Relaxed structures from a DFT study of Cu on Hf's site in free-standing monolayer 1T-HfS2

They can include metastable forms and reference structures, such as a clean host or a free molecule. Learned potentials proposed many of the starting structures, and made any amorphous part.

A slab (CuHf35S72, charge -2, net moment 1 μB), relaxed in HSE06:
108
Lattice="21.8967 0 0 -10.9484 18.9631 0 0 0 19" pbc="T T F"
S 19.893 1.157 7.8
S 12.743 1.048 8.038
S 16.346 1.064 7.956
S 0.044 4.218 8
S 10.919 4.22 8.044
S 14.553 4.24 7.994
S 18.2 4.275 7.955
S -1.814 7.388 8.045
S 12.754 7.397 8.044
S 16.412 7.404 8.038
S 3.644 16.84 8.045
S 7.318 16.816 8
S 9.107 1.041 8.086
S 3.639 4.182 8.081
S 7.278 4.203 8.075
S 1.828 7.372 8.067
S 5.46 7.371 8.072
S 9.107 7.384 8.059
S -3.642 10.55 8.085
S 0.007 10.537 8.083
S 3.648 10.536 8.076
S 7.295 10.549 8.072
S 10.948 10.559 8.075
S 14.6 10.556 8.085
S -5.461 13.715 8.138
S -1.823 13.694 8.112
S 1.826 13.689 8.083
S 5.478 13.694 8.067
S 9.146 13.721 8.081
S -3.659 16.835 8.138
S -0.009 16.842 8.085
S 1.813 0.936 8.178
S 5.442 1.009 8.153
S 12.796 13.746 8.153
S -7.282 16.847 8.205
S 11.044 16.925 8.178
Hf 18.335 0.046 9.304
Hf 20.076 3.062 9.304
Hf 16.428 3.158 9.375
Hf 10.948 0 9.502
Hf 14.629 0.004 9.456
Hf 1.747 3.028 9.502
Hf 5.431 3.126 9.514
Hf 9.105 3.154 9.497
Hf 12.769 3.158 9.451
Hf -0.009 6.267 9.49
Hf 3.62 6.27 9.503
Hf 7.277 6.314 9.493
Hf 10.939 6.327 9.476
Hf 14.599 6.326 9.451
Hf 18.26 6.292 9.456
Hf -5.474 9.481 9.502
Hf -1.821 9.463 9.508
Hf 1.829 9.46 9.514
Hf 5.474 9.482 9.503
Hf 9.119 9.504 9.493
Hf 12.769 9.501 9.497
Hf 0.009 12.637 9.529
Hf 3.67 12.65 9.514
Hf -7.311 12.671 9.548
Hf 7.328 12.693 9.503
Hf 10.957 12.697 9.514
Hf 1.843 15.809 9.508
Hf 5.516 15.838 9.491
Hf 9.2 15.936 9.501
Cu -10.942 18.96 9.505
Hf -3.681 18.96 9.548
Hf -3.651 12.638 9.553
Hf -5.48 15.806 9.628
Hf -1.822 15.806 9.553
Hf -9.129 15.901 9.696
Hf -7.387 18.918 9.697
S -0.096 2.035 10.822
S 18.231 2.117 10.797
S 9.138 18.029 10.822
S 10.957 2.121 10.92
S 14.608 2.129 10.866
S -1.848 5.216 10.851
S 1.801 5.241 10.924
S 16.409 5.249 10.866
S 5.47 5.269 10.939
S 9.122 5.274 10.923
S 12.771 5.269 10.893
S -3.653 8.407 10.919
S 0 8.404 10.93
S 3.653 8.414 10.935
S 7.3 8.427 10.93
S 10.942 8.426 10.923
S 14.59 8.413 10.919
S 1.841 11.579 10.947
S 5.488 11.592 10.935
S 9.12 11.592 10.939
S 3.67 14.762 10.93
S 7.31 14.783 10.924
S 1.841 17.923 10.919
S 5.507 17.956 10.851
S 3.629 2.147 11.004
S 7.304 2.123 10.959
S -5.464 11.56 10.966
S -1.806 11.566 10.961
S 12.762 11.576 10.959
S -7.253 14.689 11.047
S -3.605 14.724 11.009
S 0.029 14.744 10.961
S 10.904 14.747 11.004
S -5.399 17.9 11.047
S -1.795 17.915 10.966
S -8.949 17.809 11.2

A slab (CuHf35S72, charge -2, net moment 1 μB), relaxed in HSE06:
108
Lattice="21.8967 0 0 -10.9484 18.9631 0 0 0 19" pbc="T T F"
S 19.887 1.159 7.804
S 12.744 1.049 8.048
S 16.343 1.065 7.966
S 0.041 4.217 8
S 14.553 4.24 8.006
S 18.197 4.276 7.964
S -1.817 7.387 8.049
S 16.411 7.402 8.046
S 7.317 16.819 8.004
S 9.108 1.042 8.089
S 3.638 4.182 8.08
S 7.279 4.203 8.076
S 10.92 4.22 8.051
S 1.826 7.372 8.066
S 5.461 7.372 8.072
S 9.108 7.384 8.063
S 12.754 7.397 8.052
S -3.643 10.549 8.088
S 0.005 10.537 8.084
S 3.647 10.537 8.077
S 7.295 10.549 8.074
S 10.948 10.559 8.079
S 14.6 10.554 8.09
S -5.461 13.713 8.138
S -1.823 13.695 8.112
S 1.826 13.69 8.086
S 5.478 13.696 8.069
S 9.146 13.721 8.084
S -3.658 16.835 8.137
S -0.008 16.844 8.089
S 3.643 16.843 8.052
S 1.812 0.936 8.176
S 5.443 1.009 8.15
S 12.795 13.745 8.153
S -7.283 16.846 8.202
S 11.043 16.926 8.179
Hf 18.335 0.046 9.312
Hf 20.076 3.062 9.309
Hf 16.428 3.157 9.387
Hf 10.948 0.001 9.508
Hf 14.629 0.004 9.468
Hf 1.748 3.027 9.499
Hf 5.432 3.127 9.513
Hf 9.105 3.155 9.501
Hf 12.769 3.158 9.461
Hf -0.009 6.267 9.491
Hf 3.619 6.27 9.502
Hf 7.277 6.314 9.494
Hf 10.938 6.327 9.483
Hf 14.598 6.326 9.461
Hf 18.259 6.292 9.465
Hf -5.475 9.482 9.508
Hf -1.822 9.462 9.51
Hf 1.828 9.46 9.514
Hf 5.473 9.482 9.504
Hf 9.119 9.504 9.495
Hf 12.769 9.501 9.503
Hf 0.009 12.637 9.53
Hf 3.67 12.65 9.516
Hf -7.312 12.671 9.549
Hf 7.328 12.694 9.505
Hf 10.956 12.696 9.517
Hf 1.842 15.81 9.512
Hf 5.516 15.838 9.495
Hf 9.2 15.937 9.503
Cu -10.932 18.953 9.519
Hf -3.681 18.96 9.547
Hf -3.651 12.638 9.554
Hf -5.48 15.806 9.625
Hf -1.822 15.806 9.554
Hf -9.129 15.9 9.695
Hf -7.386 18.919 9.692
S -0.093 2.036 10.825
S 18.232 2.117 10.806
S 9.138 18.026 10.828
S 10.955 2.121 10.926
S 14.606 2.129 10.877
S -1.846 5.216 10.855
S 1.801 5.241 10.922
S 5.468 5.268 10.939
S 9.119 5.274 10.927
S 12.769 5.27 10.902
S 16.409 5.25 10.876
S -3.652 8.409 10.925
S 0 8.403 10.931
S 3.652 8.414 10.934
S 7.299 8.427 10.932
S 10.94 8.428 10.928
S 14.59 8.416 10.927
S 1.84 11.579 10.948
S 5.487 11.592 10.936
S 9.12 11.593 10.942
S 3.67 14.761 10.934
S 7.31 14.783 10.926
S 1.839 17.921 10.926
S 5.508 17.955 10.858
S 3.629 2.146 11.001
S 7.302 2.122 10.96
S -5.464 11.562 10.969
S -1.807 11.567 10.962
S 12.762 11.578 10.963
S -7.253 14.691 11.046
S -3.607 14.724 11.009
S 0.027 14.744 10.963
S 10.905 14.748 11.004
S -5.401 17.9 11.045
S -1.798 17.915 10.968
S -8.951 17.811 11.196

A slab (CuHf35S72, charge +2, net moment 1 μB), relaxed in rev-vdW-DF2:
108
Lattice="21.7761 0 0 -10.888 18.8586 0 0 0 19" pbc="T T F"
S 10.626 15.914 7.79
S 5.439 7.314 7.944
S 9.568 14.068 7.873
S 5.383 1.042 7.968
S 9.064 1.039 7.981
S 12.739 1.036 8.041
S 3.535 4.133 8.047
S 7.238 4.18 7.978
S 10.901 4.19 7.999
S -1.807 7.312 8.028
S 1.786 7.311 7.988
S 12.722 7.329 8.01
S 16.348 7.317 8.037
S 9.082 7.356 7.985
S -3.629 10.465 8.013
S -0.012 10.48 7.973
S 3.626 10.498 7.961
S 10.909 10.526 8.037
S 14.546 10.468 8.044
S 7.261 10.593 8.048
S -5.44 13.584 8.014
S -1.816 13.623 7.981
S 1.817 13.66 7.979
S -7.323 16.73 7.976
S -3.637 16.766 7.962
S 0.015 16.771 8.004
S 16.382 1.041 8.097
S 18.212 4.134 8.128
S 14.552 4.173 8.052
S 12.811 13.521 8.057
S 5.529 13.628 8.106
S 3.671 16.778 8.078
S 1.591 1.01 8.166
S 20.099 1.018 8.227
S -0.02 4.151 8.15
S 7.308 16.752 8.198
Hf 7.232 0.012 9.423
Hf 5.41 3.137 9.434
Hf 9.062 3.141 9.417
Hf 3.605 6.243 9.413
Hf 7.265 6.272 9.421
Hf 10.889 6.281 9.445
Hf 1.809 9.423 9.4
Hf 5.413 9.352 9.363
Hf 9.084 9.431 9.437
Hf -0.024 12.573 9.421
Hf 3.55 12.594 9.403
Hf -5.421 15.721 9.389
Hf -1.808 15.729 9.433
Hf -7.311 18.853 9.415
Hf 10.879 0.017 9.451
Hf 14.527 0.022 9.546
Hf 12.706 3.145 9.47
Hf 16.36 3.151 9.545
Hf -3.613 6.264 9.483
Hf 0 6.29 9.503
Hf 14.532 6.267 9.485
Hf -5.413 9.402 9.487
Hf -1.807 9.42 9.451
Hf 12.737 9.39 9.455
Hf -7.195 12.531 9.537
Hf -3.615 12.568 9.453
Hf -9.029 15.636 9.471
Hf 1.81 15.744 9.489
Hf 18.172 0.034 9.559
Cu -0.012 0.206 9.612
Hf 11.013 12.544 9.556
Hf 5.43 15.75 9.556
Hf -1.756 3.14 9.724
Hf 1.747 3.126 9.677
Hf 7.054 12.466 9.699
Hf 9.063 15.779 9.796
S -9.281 17.858 10.708
S 3.664 2.039 10.936
S 7.244 2.088 10.868
S 10.862 2.102 10.895
S 5.44 5.242 10.865
S 9.059 5.238 10.876
S 12.687 5.245 10.914
S -3.598 8.385 10.93
S 0.026 8.424 10.906
S 3.638 8.394 10.851
S 7.242 8.388 10.851
S 10.877 8.39 10.894
S 14.522 8.376 10.931
S -1.783 11.531 10.898
S 1.817 11.524 10.869
S 9.094 11.581 10.874
S 3.597 14.64 10.932
S -7.249 14.69 10.914
S -3.642 14.687 10.876
S -0.02 14.664 10.89
S -5.488 17.799 10.855
S -1.846 17.818 10.876
S 1.788 17.818 10.937
S 9.298 17.979 10.906
S 14.498 2.111 10.964
S -1.81 5.331 11.016
S 1.848 5.328 10.973
S 16.336 5.26 10.96
S -5.37 11.501 10.952
S 5.334 11.452 10.978
S 12.762 11.488 10.973
S 7.265 14.62 11.028
S 10.967 14.637 11.021
S 5.452 17.819 11.014
S 18.118 2.092 11.053
S 0.021 2.284 11.21

A slab (CuHf35S72, charge +1), relaxed in rev-vdW-DF2:
108
Lattice="21.7761 0 0 -10.888 18.8586 0 0 0 19" pbc="T T F"
S 9.57 14.071 7.84
S 10.625 15.922 7.768
S 5.439 7.313 7.94
S 5.392 1.042 7.969
S 9.067 1.038 7.99
S 12.737 1.035 8.046
S 7.239 4.177 7.979
S 10.9 4.184 7.998
S 14.552 4.169 8.047
S -1.797 7.312 8.035
S 1.779 7.311 7.999
S 12.72 7.323 7.992
S 16.35 7.316 8.024
S 9.079 7.352 7.974
S -3.618 10.467 8.006
S -0.011 10.483 7.985
S 3.619 10.498 7.966
S 10.902 10.524 8.009
S 14.548 10.468 8.015
S 7.258 10.593 8.036
S 12.81 13.531 8.026
S -5.427 13.592 7.998
S -1.808 13.63 7.989
S 1.814 13.662 7.991
S -7.311 16.731 7.963
S -3.628 16.769 7.968
S 0.016 16.771 8.018
S 16.376 1.042 8.089
S 3.531 4.128 8.055
S 18.22 4.131 8.134
S 5.519 13.626 8.103
S 3.662 16.776 8.081
S 1.601 1.022 8.158
S 20.098 1.032 8.217
S -0.018 4.146 8.176
S 7.296 16.748 8.181
Hf 7.228 0.01 9.434
Hf 5.403 3.136 9.434
Hf 9.059 3.137 9.423
Hf 3.597 6.236 9.41
Hf 7.261 6.268 9.418
Hf 10.889 6.279 9.434
Hf 5.406 9.349 9.358
Hf 1.805 9.418 9.412
Hf 9.081 9.429 9.421
Hf 12.739 9.39 9.425
Hf -3.615 12.567 9.447
Hf -0.027 12.568 9.435
Hf 3.544 12.592 9.409
Hf -9.023 15.632 9.448
Hf -5.417 15.724 9.384
Hf -1.808 15.726 9.448
Hf -7.319 18.856 9.401
Hf 10.877 0.015 9.464
Hf 14.528 0.021 9.548
Hf 18.178 0.035 9.535
Hf 12.708 3.144 9.473
Hf 16.368 3.153 9.538
Hf -3.606 6.257 9.477
Hf -0.004 6.286 9.525
Hf 14.536 6.267 9.469
Hf -5.407 9.398 9.466
Hf -1.81 9.417 9.46
Hf -7.19 12.526 9.496
Hf 11.014 12.541 9.524
Hf 1.807 15.742 9.505
Hf 5.427 15.751 9.55
Cu -0.011 0.184 9.58
Hf 1.733 3.118 9.711
Hf 7.049 12.462 9.687
Hf -1.741 3.129 9.754
Hf 9.059 15.775 9.768
S -9.285 17.849 10.687
S 7.246 8.39 10.841
S 3.669 2.027 10.939
S 7.244 2.09 10.873
S 10.865 2.106 10.9
S 5.442 5.241 10.863
S 9.062 5.244 10.872
S 12.689 5.252 10.904
S -3.613 8.391 10.923
S 0.022 8.425 10.918
S 3.644 8.393 10.85
S 10.881 8.396 10.873
S 14.517 8.382 10.907
S -5.384 11.505 10.93
S -1.792 11.533 10.903
S 1.817 11.523 10.878
S 12.762 11.49 10.938
S 9.099 11.583 10.852
S 3.602 14.639 10.937
S -7.256 14.683 10.893
S -3.649 14.682 10.876
S -0.021 14.664 10.903
S -5.494 17.795 10.852
S -1.846 17.819 10.887
S 1.793 17.821 10.946
S 9.299 17.968 10.88
S 14.502 2.111 10.961
S -1.826 5.337 11.022
S 1.859 5.33 10.983
S 16.33 5.26 10.951
S 5.339 11.449 10.975
S 7.269 14.618 11.013
S 10.962 14.631 10.991
S 5.459 17.818 11.005
S 18.112 2.076 11.052
S 0.021 2.281 11.232

A slab (CuHf35S72, net moment 1 μB), relaxed in rev-vdW-DF2:
108
Lattice="21.7761 0 0 -10.888 18.8586 0 0 0 19" pbc="T T F"
S 10.913 16.561 7.599
S 12.729 13.527 7.844
S 9.045 13.558 7.84
S -7.178 16.817 7.844
S -5.413 13.6 7.918
S 5.429 13.588 7.944
S -3.598 16.791 7.948
S 7.158 16.847 7.896
S 5.495 1.114 8
S 9.089 1.077 8.008
S 12.695 1.079 8.011
S 16.307 1.114 8.03
S 1.939 1.295 8.046
S 10.896 4.197 8.05
S 9.071 7.323 8.038
S 12.715 7.312 8.029
S -3.605 10.433 8.006
S 0.006 10.433 8.034
S 3.621 10.441 8.024
S 10.884 10.448 7.962
S 14.541 10.426 7.972
S 7.254 10.467 8.005
S -1.802 13.605 7.964
S 1.81 13.6 7.971
S -0.004 16.781 7.974
S 3.593 16.793 7.967
S 7.252 4.204 8.068
S 14.548 4.183 8.088
S -1.778 7.265 8.125
S 1.784 7.276 8.123
S 5.439 7.324 8.075
S 16.371 7.28 8.068
S 3.57 4.178 8.187
S 18.299 4.08 8.281
S -0.076 4.064 8.357
Cu -10.243 18.451 8.709
S 20.3 0.635 8.84
Hf 9.096 15.695 9.098
Hf -9.08 15.75 9.152
Hf 10.916 12.583 9.339
Hf -5.442 15.72 9.347
Hf 5.418 15.671 9.344
Hf 3.609 0.018 9.384
Hf 7.229 0.006 9.446
Hf 12.717 9.434 9.43
Hf -7.255 12.595 9.357
Hf -3.63 12.565 9.407
Hf -0.012 12.555 9.43
Hf 3.617 12.555 9.43
Hf 7.261 12.569 9.423
Hf -1.823 15.71 9.406
Hf 1.794 15.697 9.402
Hf 10.836 0.003 9.455
Hf 14.406 0.007 9.458
Hf 5.439 3.149 9.534
Hf 9.069 3.149 9.495
Hf 12.698 3.162 9.514
Hf 7.264 6.291 9.518
Hf 10.885 6.297 9.492
Hf 14.52 6.29 9.507
Hf -5.437 9.431 9.461
Hf -1.816 9.41 9.505
Hf 1.823 9.417 9.511
Hf 5.445 9.416 9.49
Hf 9.08 9.442 9.452
Hf 7.004 18.819 9.493
Hf 16.351 3.168 9.593
Hf 0.021 6.277 9.642
Hf 3.636 6.255 9.559
Hf 18.157 6.262 9.551
Hf 1.78 3.111 9.866
Hf -1.713 3.159 10.053
S 9.254 18.109 10.48
S -9.108 17.764 10.645
S -7.303 14.696 10.735
S 7.348 14.759 10.737
S 10.852 14.777 10.667
S 9.106 11.582 10.845
S 12.693 11.578 10.828
S -3.648 14.671 10.834
S 3.635 14.672 10.847
S -5.438 17.774 10.842
S 7.287 2.068 10.941
S 10.883 2.077 10.932
S 7.282 8.414 10.936
S 10.901 8.414 10.907
S 14.509 8.412 10.918
S -5.455 11.547 10.855
S -1.823 11.548 10.896
S 1.815 11.55 10.907
S 5.464 11.573 10.888
S -0.006 14.667 10.864
S 5.384 17.721 10.925
S -1.81 17.787 10.887
S 1.801 17.78 10.898
S 3.732 1.99 11.024
S 14.477 2.055 10.956
S 5.481 5.243 10.994
S 9.091 5.244 10.952
S 12.7 5.249 10.955
S 16.309 5.257 11.008
S -3.639 8.403 10.954
S 0.001 8.426 10.999
S 3.652 8.428 10.967
S 18.032 1.987 11.074
S 1.871 5.338 11.11
S -1.837 5.362 11.188
S 0.093 2.29 11.401

A slab (CuHf35S72, charge -1), relaxed in rev-vdW-DF2:
108
Lattice="21.7761 0 0 -10.888 18.8586 0 0 0 19" pbc="T T F"
S 19.803 1.138 7.655
S 16.227 1.065 7.864
S 0.088 4.194 7.932
S 18.078 4.275 7.865
S 7.301 16.686 7.932
S 12.664 1.042 8.009
S 10.846 4.199 8.032
S 14.456 4.226 7.95
S -1.809 7.35 7.999
S 1.833 7.328 8.028
S 12.674 7.366 8.032
S 16.318 7.37 8.009
S 0.006 10.48 8.045
S 3.635 10.474 8.044
S 1.815 13.613 8.045
S 5.459 13.607 8.027
S 3.619 16.75 7.998
S 9.038 1.034 8.083
S 3.628 4.136 8.073
S 7.225 4.169 8.084
S 5.434 7.323 8.056
S 9.054 7.345 8.056
S -3.63 10.501 8.064
S 7.263 10.491 8.055
S 10.89 10.517 8.083
S 14.511 10.513 8.082
S -1.823 13.625 8.095
S 9.12 13.649 8.074
S -0.021 16.752 8.064
S 5.353 0.978 8.208
S -5.441 13.658 8.153
S 12.717 13.734 8.209
S -3.662 16.742 8.153
S 1.747 0.868 8.258
S -7.272 16.769 8.312
S 11.007 16.906 8.257
Hf 18.198 0.064 9.138
Hf 19.932 3.065 9.136
Hf 16.322 3.15 9.322
Hf 14.54 0.002 9.433
Hf 12.693 3.142 9.437
Hf -0.013 6.242 9.44
Hf -3.619 6.267 9.435
Hf 14.514 6.295 9.437
Hf 5.476 15.749 9.438
Hf 10.888 0 9.5
Cu 21.772 0.001 9.498
Hf 1.764 3.055 9.497
Hf 9.057 3.141 9.515
Hf 3.608 6.25 9.499
Hf 7.242 6.279 9.505
Hf 10.879 6.291 9.486
Hf -5.444 9.429 9.499
Hf -1.809 9.415 9.484
Hf 1.817 9.411 9.489
Hf 5.444 9.43 9.497
Hf 9.071 9.447 9.506
Hf 12.697 9.444 9.514
Hf 0.009 12.568 9.509
Hf 3.646 12.579 9.489
Hf 7.281 12.609 9.497
Hf 1.83 15.718 9.482
Hf 9.123 15.805 9.502
Hf 7.237 -0.001 9.565
Hf 5.411 3.109 9.559
Hf -7.268 12.592 9.565
Hf -3.626 12.564 9.561
Hf 10.901 12.616 9.557
Hf -1.806 15.717 9.561
Hf -5.434 15.71 9.677
Hf -9.046 15.791 9.865
Hf -7.309 18.794 9.865
S -0.12 1.952 10.745
S 18.159 2.089 10.689
S 9.136 17.989 10.744
S 14.549 2.116 10.846
S -1.829 5.126 10.79
S 16.329 5.201 10.846
S 5.534 17.88 10.791
S 10.908 2.107 10.934
S 1.768 5.211 10.924
S 12.71 5.234 10.902
S -3.623 8.346 10.916
S -0.001 8.343 10.913
S 3.625 8.368 10.939
S 14.518 8.358 10.933
S 1.835 11.514 10.94
S 5.454 11.535 10.939
S 3.663 14.689 10.912
S 7.259 14.721 10.924
S 1.85 17.824 10.915
S 7.269 2.109 11
S 9.073 5.246 10.951
S 5.429 5.252 10.968
S 7.253 8.385 10.951
S 10.881 8.378 10.951
S -5.43 11.489 10.989
S -1.786 11.492 10.965
S 9.055 11.53 10.968
S 12.696 11.508 10.999
S -3.567 14.632 11.048
S 0.042 14.659 10.964
S -1.776 17.816 10.989
S 3.588 2.174 11.067
S -7.191 14.583 11.135
S 10.799 14.664 11.067
S -5.337 17.793 11.136
S -8.916 17.72 11.345

A slab (CuHf35S72, charge -2, net moment 1 μB), relaxed in rev-vdW-DF2:
108
Lattice="21.7761 0 0 -10.888 18.8586 0 0 0 19" pbc="T T F"
S 19.823 1.127 7.776
S 16.275 1.049 7.911
S 14.48 4.212 7.935
S 18.117 4.24 7.911
S 9.053 1.033 8.028
S 12.677 1.038 7.98
S 0.049 4.186 7.974
S 7.229 4.177 8.026
S 10.858 4.195 7.985
S -1.795 7.342 7.999
S 1.818 7.327 8.03
S 5.424 7.33 8.031
S 9.052 7.346 8.007
S 12.684 7.358 7.985
S 16.328 7.361 7.98
S -3.618 10.492 8.031
S 0.011 10.477 8.037
S 3.628 10.478 8.035
S 7.252 10.497 8.031
S 10.885 10.509 8.026
S 14.52 10.501 8.028
S 1.82 13.611 8.037
S 5.452 13.621 8.03
S -0.008 16.746 8.031
S 3.632 16.742 7.999
S 7.287 16.723 7.975
S 5.39 0.997 8.114
S 3.608 4.153 8.05
S -5.43 13.645 8.089
S -1.81 13.618 8.062
S 9.096 13.657 8.051
S 12.719 13.693 8.114
S -3.644 16.738 8.089
S 1.776 0.922 8.17
S -7.25 16.758 8.184
S 10.976 16.86 8.17
Hf 18.236 0.035 9.301
Hf 19.976 3.047 9.301
Hf 16.34 3.139 9.338
Hf 14.552 0.003 9.419
Cu 21.574 0.116 9.355
Hf 12.7 3.139 9.404
Hf 10.88 6.291 9.433
Hf 14.52 6.291 9.404
Hf 18.162 6.255 9.419
Hf 10.889 -0.001 9.46
Hf 1.741 3.005 9.498
Hf 5.402 3.106 9.488
Hf 9.056 3.136 9.456
Hf -0.006 6.234 9.473
Hf 3.599 6.232 9.487
Hf 7.237 6.279 9.459
Hf -5.443 9.429 9.46
Hf -1.811 9.41 9.473
Hf 1.82 9.407 9.49
Hf 5.445 9.429 9.478
Hf 12.7 9.449 9.456
Hf 9.069 9.451 9.459
Hf -7.272 12.603 9.504
Hf -3.63 12.566 9.519
Hf 0.01 12.567 9.496
Hf 3.651 12.578 9.49
Hf 7.291 12.625 9.487
Hf 10.899 12.627 9.488
Hf -1.81 15.719 9.519
Hf 1.833 15.722 9.473
Hf 5.485 15.747 9.473
Hf 9.154 15.849 9.5
Hf -3.661 18.855 9.505
Hf -5.448 15.718 9.606
Hf -9.071 15.815 9.71
Hf -7.343 18.806 9.71
S -0.103 2.035 10.849
S 14.527 2.118 10.841
S 18.129 2.106 10.791
S -1.842 5.191 10.846
S 16.318 5.219 10.841
S 5.471 17.859 10.847
S 7.269 2.109 10.939
S 10.9 2.11 10.891
S 1.791 5.216 10.928
S 5.445 5.238 10.929
S 9.076 5.243 10.898
S 12.703 5.238 10.862
S -3.634 8.359 10.895
S -0.003 8.359 10.92
S 3.635 8.369 10.928
S 7.264 8.378 10.916
S 10.885 8.377 10.898
S 14.511 8.364 10.891
S -5.435 11.493 10.941
S -1.796 11.5 10.942
S 1.83 11.516 10.936
S 5.457 11.526 10.928
S 9.074 11.524 10.93
S 12.697 11.509 10.939
S 0.03 14.664 10.942
S 3.647 14.681 10.92
S 7.266 14.7 10.928
S -1.783 17.819 10.941
S 1.832 17.827 10.896
S 9.074 17.931 10.85
S 3.616 2.14 11.01
S -7.203 14.595 11.043
S -3.579 14.639 10.994
S 10.843 14.657 11.011
S -5.353 17.799 11.043
S -8.882 17.7 11.224
